Relaxed point defects in La4Ni3Rh (Pmm2)

Each is one defect in a periodic cell, named by the atoms that it adds and removes. Nearby atoms may have rearranged, and its site needn't be the most stable one. Unless it was free, the lattice is the bulk crystal's, which may come from another functional.

One interstitial N atom (La24NNi18Rh6), relaxed in r2SCAN with the lattice free:
49
Lattice="0 -8.2548 -0.0013 -11.778 0 0 0 12.3809 -11.4866" pbc="T T T"
La -7.808 8.284 -11.476
La -3.926 8.289 -11.458
La -0.044 8.284 -11.476
La -3.926 4.16 -11.444
Rh -9.815 6.309 -11.147
Rh -9.815 10.255 -11.143
Rh -5.855 6.227 -10.879
Rh -1.997 6.227 -10.879
Rh -5.855 10.349 -10.878
Rh -1.997 10.349 -10.878
Ni -9.815 4.162 -9.798
Ni -9.815 8.284 -9.071
Ni -5.896 4.16 -8.984
Ni -1.956 4.16 -8.984
Ni -5.892 8.288 -8.957
Ni -1.96 8.288 -8.957
La -3.926 2.051 -8.39
La -11.667 2.24 -8.433
La -7.963 2.24 -8.433
La -11.667 6.077 -8.431
La -7.963 6.077 -8.431
La -3.926 6.272 -8.391
N -9.815 4.163 -7.94
La -5.931 0.034 -5.768
La -1.921 0.034 -5.768
La -9.815 0.03 -5.732
La -5.853 4.161 -5.75
La -1.999 4.161 -5.75
La -9.815 4.159 -5.642
Ni -3.926 -2.013 -5.028
Ni -3.926 2.086 -5.03
Ni -7.809 -2.009 -4.887
Ni -0.043 -2.009 -4.887
Ni -7.81 2.071 -4.885
Ni -0.042 2.071 -4.885
Ni -3.926 0.036 -3.452
Ni -7.751 -4.097 -3.381
Ni -3.926 -4.09 -3.409
Ni -0.101 -4.097 -3.381
Ni -7.816 0.031 -3.397
Ni -0.036 0.031 -3.397
La -5.844 -2.046 -2.663
La -2.008 -2.046 -2.663
La -5.842 2.115 -2.662
La -2.01 2.115 -2.662
La -9.815 -2.054 -2.619
La -9.815 2.112 -2.62
La -7.724 0.032 -0.159
La -0.128 0.032 -0.159

One interstitial He atom (HeLa32Ni24Rh8), relaxed in r2SCAN with the lattice free:
65
Lattice="-7.7626 -8.4853 0 7.7626 0 -11.227 15.5253 -16.9706 -22.4539" pbc="T T T"
Ni 17.466 -21.171 -31.28
Ni 21.33 -16.976 -31.222
La 13.575 -21.212 -28.028
La 17.466 -16.973 -28.04
Ni 11.648 -23.335 -27.34
Ni 15.528 -19.087 -27.343
Ni 11.643 -21.217 -25.76
Ni 15.526 -16.967 -25.76
La 9.703 -23.335 -25.049
La 9.703 -19.105 -25.034
La 13.585 -19.092 -25.042
La 13.594 -14.849 -25.025
La 11.649 -21.203 -22.459
La 15.521 -12.718 -22.459
La 7.766 -16.988 -22.431
La 11.641 -16.988 -22.431
La 11.641 -12.711 -22.431
Rh 9.703 -19.09 -21.93
Rh 9.703 -14.849 -21.9
Rh 13.569 -14.849 -21.929
Rh 13.585 -10.607 -21.909
Ni 9.703 -16.984 -19.985
Ni 9.703 -12.714 -19.985
Ni 13.567 -12.723 -19.995
Ni 13.602 -8.491 -19.995
La 7.764 -19.114 -19.427
La 7.778 -14.849 -19.448
La 11.629 -14.849 -19.448
La 11.643 -10.585 -19.427
La 5.831 -16.972 -16.802
La 5.831 -12.726 -16.802
La 9.703 -12.726 -16.813
La 9.703 -8.519 -16.752
Ni 3.879 -19.097 -16.116
Ni 7.759 -14.849 -16.113
Ni 7.765 -10.612 -16.116
Ni 3.953 -14.849 -15.965
Ni 3.888 -16.987 -14.515
Ni 3.888 -12.711 -14.515
Ni 7.763 -12.732 -14.533
Ni 7.756 -8.502 -14.515
La 1.941 -14.849 -13.764
La 1.941 -10.593 -13.807
La 5.822 -10.607 -13.815
La 5.813 -6.364 -13.799
La 0.003 -12.711 -11.204
La 3.886 -8.495 -11.232
Rh 1.941 -10.609 -10.703
Rh 1.941 -6.364 -10.673
Rh 5.837 -6.364 -10.702
Rh 5.822 -2.121 -10.682
Ni 1.941 -8.527 -8.826
Ni 5.84 -4.237 -8.768
La -0.059 -6.364 -8.29
La 3.94 -6.364 -8.29
La 0.001 -10.585 -8.2
La 3.88 -2.143 -8.2
He 1.941 -6.364 -6.805
La -1.95 -8.487 -5.575
La 1.941 -4.209 -5.525
Ni -3.884 -10.602 -4.889
Ni -0.072 -6.364 -4.738
Ni -3.882 -8.481 -3.306
Ni -0.007 -4.226 -3.288
La -0.005 -0.01 -0.005

One interstitial H atom (HLa32Ni24Rh8), relaxed in r2SCAN with the lattice free:
65
Lattice="-7.761 -8.4861 -0.0015 7.761 -0.0024 -11.2201 15.5221 -16.9771 -22.4431" pbc="T T T"
Ni 17.473 -21.221 -31.21
Ni 21.33 -16.986 -31.23
La 13.569 -21.224 -28.019
La 17.454 -16.993 -28.022
Ni 11.65 -23.361 -27.317
Ni 15.525 -19.121 -27.299
Ni 11.644 -21.242 -25.756
Ni 15.525 -17 -25.746
La 9.699 -23.353 -25.043
La 9.705 -19.101 -25.041
La 13.575 -19.117 -25.029
La 13.589 -14.866 -25.041
La 15.525 -12.711 -22.481
La 7.763 -16.986 -22.421
La 11.645 -16.993 -22.435
La 11.649 -12.735 -22.423
Rh 13.572 -14.863 -21.964
Rh 9.707 -19.102 -21.909
Rh 9.708 -14.857 -21.887
Rh 13.581 -10.616 -21.908
Ni 9.702 -16.99 -19.975
Ni 9.704 -12.735 -19.964
Ni 13.576 -12.732 -19.989
Ni 13.586 -8.504 -19.973
La 7.763 -19.118 -19.44
La 7.763 -14.862 -19.428
La 11.649 -14.875 -19.446
La 11.645 -10.623 -19.423
La 5.834 -16.99 -16.802
La 5.826 -12.743 -16.809
La 9.701 -12.743 -16.809
La 9.719 -8.491 -16.777
Ni 3.91 -19.135 -16.121
Ni 3.877 -14.872 -16.095
Ni 7.763 -14.861 -16.107
Ni 7.763 -10.592 -16.091
Ni 3.894 -17 -14.535
Ni 3.883 -12.753 -14.534
Ni 7.763 -12.732 -14.543
Ni 7.763 -8.492 -14.476
La 1.951 -14.857 -13.763
La 1.952 -10.629 -13.808
La 5.822 -10.613 -13.819
La 5.815 -6.371 -13.762
La 0.002 -12.731 -11.185
La 3.882 -8.505 -11.214
La 3.878 -4.246 -11.202
Rh 1.945 -10.624 -10.677
Rh 1.955 -6.374 -10.742
Rh 5.819 -6.369 -10.665
Rh 5.821 -2.138 -10.675
Ni 1.958 -8.495 -8.788
Ni 5.823 -4.246 -8.743
La 0.002 -6.351 -8.371
La 0.002 -10.578 -8.202
La 3.878 -6.386 -8.225
La 3.882 -2.134 -8.201
H 0.002 -7.103 -6.134
La -1.954 -8.488 -5.557
La 1.958 -4.247 -5.576
Ni -3.905 -10.646 -4.9
Ni 0.002 -6.295 -4.81
Ni -3.889 -8.511 -3.314
Ni 0.002 -4.294 -3.345
La 0.002 -0.039 -0.035

One interstitial C atom (CLa32Ni24Rh8), relaxed in r2SCAN with the lattice free:
65
Lattice="-7.8351 -8.4047 0 7.8351 0 -11.2568 15.6702 -16.8094 -22.5136" pbc="T T T"
Ni 17.714 -21.016 -31.368
Ni 21.587 -16.756 -31.289
La 13.302 -21.016 -28.273
La 17.604 -16.883 -28.122
Ni 11.639 -23.174 -27.369
Ni 15.673 -19.152 -27.406
Ni 15.673 -16.972 -25.938
Ni 11.659 -21.016 -25.803
La 9.769 -23.144 -25.113
La 13.727 -18.951 -25.098
La 9.769 -18.888 -25.113
La 13.741 -14.739 -25.113
La 7.838 -16.82 -22.465
La 11.755 -16.814 -22.526
La 11.759 -12.611 -22.518
La 15.673 -12.611 -22.53
Rh 9.796 -18.909 -21.968
Rh 13.714 -14.718 -21.968
Rh 13.714 -10.505 -21.968
Rh 9.809 -14.724 -21.942
Ni 13.632 -12.611 -20.111
Ni 9.758 -16.871 -20.032
Ni 9.823 -12.611 -19.982
Ni 13.752 -8.467 -20.032
La 7.838 -19.031 -19.453
La 11.682 -14.768 -19.524
La 7.838 -14.732 -19.474
La 11.682 -10.455 -19.524
La 5.906 -16.883 -16.865
La 9.769 -8.34 -16.865
La 5.981 -12.611 -16.843
La 9.694 -12.611 -16.843
Ni 7.838 -14.759 -16.168
Ni 7.838 -10.464 -16.168
Ni 3.804 -18.858 -16.112
Ni 4.036 -14.769 -16.112
Ni 7.838 -8.25 -14.682
Ni 3.92 -16.814 -14.578
Ni 4.016 -12.611 -14.547
Ni 7.838 -12.611 -14.531
La 5.906 -10.484 -13.856
La 1.948 -14.676 -13.841
La 1.948 -10.547 -13.841
La 5.892 -6.271 -13.841
La 3.92 -8.409 -11.269
La 0.002 -12.611 -11.176
La 0.002 -8.403 -11.208
Rh 1.974 -10.499 -10.685
Rh 1.961 -6.313 -10.711
Rh 5.866 -6.319 -10.685
Rh 5.866 -2.094 -10.685
Ni 1.923 -8.351 -8.776
Ni 5.852 -4.207 -8.725
La 3.993 -6.363 -8.267
La 3.993 -2.05 -8.267
La 0.002 -10.491 -8.217
La 0.002 -6.192 -8.196
La 2.373 -4.207 -5.76
La -1.929 -8.34 -5.608
Ni -3.799 -10.454 -4.856
Ni 0.002 -6.071 -4.893
C 0.002 -4.207 -4.948
Ni -3.915 -8.409 -3.321
Ni 0.002 -4.207 -3.091
La -3.919 -4.207 -0.005

One interstitial F atom (FLa32Ni24Rh8), relaxed in r2SCAN with the lattice free:
65
Lattice="-7.7812 -8.4815 -0.0001 7.7812 0.0001 -11.2758 15.5623 -16.9629 -22.5518" pbc="T T T"
Ni 17.517 -21.036 -31.596
Ni 21.408 -16.957 -31.358
La 13.574 -21.173 -28.162
La 17.517 -16.947 -28.168
Ni 11.667 -23.309 -27.469
Ni 15.567 -19.068 -27.489
Ni 11.667 -21.189 -25.877
Ni 15.586 -16.947 -25.877
La 9.736 -23.309 -25.152
La 9.736 -19.063 -25.186
La 13.626 -19.068 -25.171
La 13.692 -14.827 -25.112
La 11.69 -21.152 -22.58
La 15.562 -12.67 -22.58
La 7.791 -16.967 -22.543
La 11.681 -16.967 -22.543
Rh 9.736 -18.996 -22.105
Rh 9.736 -14.827 -22.016
Rh 13.608 -14.827 -22.026
Rh 13.626 -10.586 -22.017
Ni 9.736 -16.95 -20.089
Ni 9.736 -12.704 -20.089
Ni 13.626 -12.697 -20.083
Ni 13.626 -8.476 -20.082
La 7.798 -14.827 -19.551
La 11.674 -14.827 -19.551
La 7.792 -19.075 -19.523
La 11.679 -10.579 -19.523
La 5.897 -16.964 -16.886
La 5.897 -12.691 -16.886
La 9.736 -12.708 -16.892
La 9.736 -8.449 -16.848
Ni 3.905 -19.068 -16.213
Ni 7.805 -14.827 -16.193
Ni 7.786 -10.587 -16.213
Ni 4.067 -14.827 -15.85
Ni 3.919 -16.967 -14.621
Ni 3.919 -12.688 -14.621
Ni 7.805 -12.708 -14.601
Ni 7.772 -8.485 -14.621
La 1.955 -10.592 -13.91
La 5.845 -10.587 -13.895
La 1.955 -14.827 -13.776
La 5.78 -6.346 -13.836
La 0.009 -12.687 -11.268
La 3.9 -12.687 -11.268
La 3.909 -8.503 -11.304
Rh 1.955 -10.658 -10.829
Rh 5.864 -6.346 -10.75
Rh 1.955 -6.346 -10.74
Rh 5.845 -2.105 -10.741
Ni 1.955 -8.618 -9.044
Ni 5.845 -4.216 -8.807
La 0.002 -6.346 -8.348
La 3.907 -6.346 -8.348
La 0.011 -10.58 -8.247
La 3.898 -2.112 -8.247
F 1.955 -6.346 -6.805
La -1.988 -8.482 -5.61
La 1.955 -4.243 -5.572
Ni -3.877 -10.586 -4.937
Ni -0.158 -6.346 -4.574
Ni -3.896 -8.466 -3.325
Ni -0.009 -4.206 -3.345
La 0 -0.021 -0.028

One interstitial O atom (La32Ni24ORh8), relaxed in r2SCAN with the lattice free:
65
Lattice="-7.8181 -8.3911 -0.0001 7.8181 0.0001 -11.3598 15.6362 -16.7818 -22.7198" pbc="T T T"
Ni 17.591 -20.778 -31.856
Ni 21.505 -16.795 -31.54
La 13.606 -20.952 -28.331
La 17.591 -16.787 -28.333
Ni 11.704 -23.073 -27.645
Ni 15.614 -18.893 -27.64
Ni 11.706 -20.962 -26.026
Ni 15.658 -16.793 -26.026
La 9.773 -23.073 -25.299
La 13.682 -18.877 -25.3
La 9.773 -18.836 -25.348
La 13.773 -14.682 -25.247
La 7.812 -20.937 -22.702
La 11.734 -20.937 -22.702
La 7.812 -16.783 -22.664
La 11.733 -16.783 -22.664
La 11.733 -12.581 -22.664
Rh 9.773 -18.774 -22.248
Rh 9.773 -14.682 -22.128
Rh 13.668 -14.682 -22.118
Rh 13.682 -10.486 -22.13
Ni 9.773 -16.779 -20.195
Ni 9.773 -12.585 -20.195
Ni 13.687 -12.569 -20.181
Ni 13.677 -8.404 -20.181
La 7.814 -18.876 -19.63
La 7.815 -14.682 -19.638
La 11.731 -14.682 -19.638
La 11.732 -10.488 -19.63
La 5.939 -16.803 -16.971
La 5.939 -12.561 -16.971
La 9.773 -12.577 -16.974
La 9.773 -8.269 -16.985
Ni 3.932 -18.862 -16.281
Ni 7.841 -14.682 -16.285
Ni 7.796 -10.471 -16.28
Ni 4.109 -14.682 -15.894
Ni 3.95 -16.79 -14.683
Ni 3.95 -12.574 -14.683
Ni 7.84 -12.571 -14.666
Ni 7.778 -8.398 -14.683
La 1.955 -10.528 -13.989
La 5.864 -10.486 -13.94
La 5.773 -6.291 -13.887
La 1.955 -14.682 -13.829
La -0.006 -12.581 -11.305
La -0.006 -8.427 -11.342
La 3.916 -8.427 -11.342
Rh 1.955 -10.59 -10.888
Rh 1.955 -6.291 -10.809
Rh 5.877 -6.291 -10.758
Rh 5.864 -2.095 -10.771
Ni 1.955 -8.586 -9.136
Ni 5.859 -4.178 -8.821
La -0.004 -10.488 -8.27
La 0.081 -6.291 -8.312
La 3.829 -6.291 -8.312
La 3.914 -2.094 -8.27
O 1.955 -6.291 -6.826
La -2.03 -8.412 -5.612
La 1.955 -4.313 -5.625
Ni -3.887 -10.502 -4.921
Ni -0.2 -6.291 -4.534
Ni -3.931 -8.402 -3.306
Ni -0.04 -4.184 -3.323

One interstitial B atom (BLa32Ni24Rh8), relaxed in r2SCAN with the lattice free:
65
Lattice="-7.8662 -8.4297 0 7.8662 0.0001 -11.1854 15.7324 -16.8593 -22.3708" pbc="T T T"
Ni 21.536 -16.851 -31.173
Ni 17.653 -21.139 -31.091
La 13.785 -21.116 -27.956
La 17.582 -16.851 -27.925
Ni 11.662 -23.118 -27.225
Ni 15.735 -18.999 -27.234
Ni 11.802 -21.065 -25.687
Ni 15.735 -16.851 -25.608
La 9.813 -18.92 -24.96
La 9.815 -23.147 -24.943
La 13.788 -18.984 -24.943
La 13.788 -14.717 -24.943
La 11.802 -21.065 -22.395
La 11.795 -16.851 -22.385
La 15.735 -16.851 -22.378
La 7.869 -21.089 -22.31
La 7.869 -16.851 -22.277
Rh 9.844 -18.981 -21.806
Rh 9.844 -14.72 -21.806
Rh 13.766 -14.744 -21.816
Rh 13.759 -10.552 -21.806
Ni 9.857 -16.851 -19.865
Ni 13.817 -12.709 -19.906
Ni 9.787 -12.563 -19.906
Ni 13.746 -8.421 -19.865
La 7.869 -18.983 -19.35
La 7.869 -14.719 -19.35
La 11.716 -14.679 -19.41
La 11.888 -10.592 -19.41
La 10.349 -8.421 -16.915
La 5.919 -12.586 -16.771
La 9.818 -12.586 -16.771
La 6.022 -16.851 -16.739
B 7.869 -8.421 -16.1
Ni 4.075 -19.013 -16.04
Ni 4.075 -14.688 -16.04
Ni 7.869 -14.702 -16.049
Ni 7.869 -10.336 -16.042
Ni 7.869 -12.513 -14.584
Ni 4.048 -16.851 -14.451
Ni 3.936 -12.636 -14.501
Ni 7.869 -8.421 -14.176
La 1.946 -14.782 -13.774
La 1.949 -10.555 -13.757
La 5.925 -10.49 -13.774
La 5.925 -6.352 -13.774
La 3.936 -12.636 -11.209
La 3.942 -8.421 -11.2
La 0.002 -12.612 -11.125
Rh 1.971 -10.527 -10.63
Rh 1.971 -6.315 -10.63
Rh 5.893 -6.29 -10.621
Rh 5.9 -2.098 -10.63
Ni 2.068 -8.421 -8.802
Ni 5.95 -4.133 -8.72
La 4.022 -6.25 -8.224
La 3.85 -2.163 -8.224
La 0.002 -10.374 -8.077
La 0.002 -6.468 -8.077
La -2.478 -8.421 -5.73
La 1.952 -4.256 -5.585
Ni -4.07 -10.584 -4.855
Ni 0.002 -6.506 -4.856
Ni 0.002 -4.329 -3.398
Ni -4.044 -8.421 -3.265

One interstitial S atom (La32Ni24Rh8S), relaxed in r2SCAN with the lattice free:
65
Lattice="-7.851 -8.329 -0.0001 7.8511 0.0001 -11.4915 15.7022 -16.6578 -22.983" pbc="T T T"
Ni 17.699 -20.802 -32.035
Ni 21.561 -16.717 -32.035
La 15.705 -22.924 -31.758
La 13.68 -20.817 -28.681
La 17.638 -16.68 -28.745
Ni 11.725 -22.924 -27.968
Ni 15.705 -18.791 -27.904
Ni 11.694 -20.81 -26.416
Ni 15.705 -16.675 -26.409
La 9.774 -22.924 -25.671
La 13.784 -14.595 -25.671
La 9.839 -18.768 -25.628
La 13.719 -18.75 -25.628
La 15.705 -12.457 -23.082
La 11.738 -20.797 -22.951
La 11.82 -16.721 -22.951
La 11.82 -12.468 -22.951
Rh 13.708 -14.595 -22.569
Rh 9.798 -18.732 -22.457
Rh 13.76 -10.403 -22.457
Rh 9.88 -14.595 -22.39
Ni 9.804 -16.685 -20.516
Ni 9.804 -12.505 -20.516
Ni 13.71 -12.473 -20.544
Ni 13.754 -8.356 -20.516
La 7.854 -18.794 -19.943
La 7.854 -14.595 -19.944
La 11.815 -14.595 -19.945
La 11.779 -10.43 -19.915
La 5.92 -16.68 -17.253
La 5.92 -12.51 -17.253
La 9.787 -12.51 -17.253
La 9.878 -8.372 -17.189
Ni 3.928 -18.759 -16.566
Ni 3.982 -14.595 -16.477
Ni 7.854 -14.595 -16.543
Ni 7.854 -10.399 -16.413
Ni 7.854 -6.266 -15.403
Ni 4.013 -16.709 -14.925
Ni 4.013 -12.481 -14.925
Ni 7.854 -12.515 -14.918
Ni 7.854 -8.53 -14.728
La 1.988 -10.421 -14.137
La 5.868 -10.439 -14.137
La 2.225 -14.595 -13.964
La 5.632 -6.266 -13.963
La 3.887 -8.392 -11.459
La 7.854 -8.316 -11.522
La 7.854 -4.216 -11.522
Rh 1.999 -6.266 -11.077
Rh 1.947 -10.457 -10.966
Rh 5.909 -2.128 -10.966
Rh 5.827 -6.266 -10.899
Ni 1.997 -8.388 -9.052
Ni 5.903 -4.176 -9.025
La 0.003 -10.396 -8.452
La 3.892 -6.266 -8.453
La 3.928 -2.101 -8.423
S 0.002 -6.266 -6.037
La -2.022 -8.373 -5.698
La 2.027 -4.159 -5.698
Ni -3.923 -10.43 -5.074
Ni -4.008 -8.38 -3.433
Ni 0.002 -4.002 -3.236
La 0.002 -0.075 -0.099
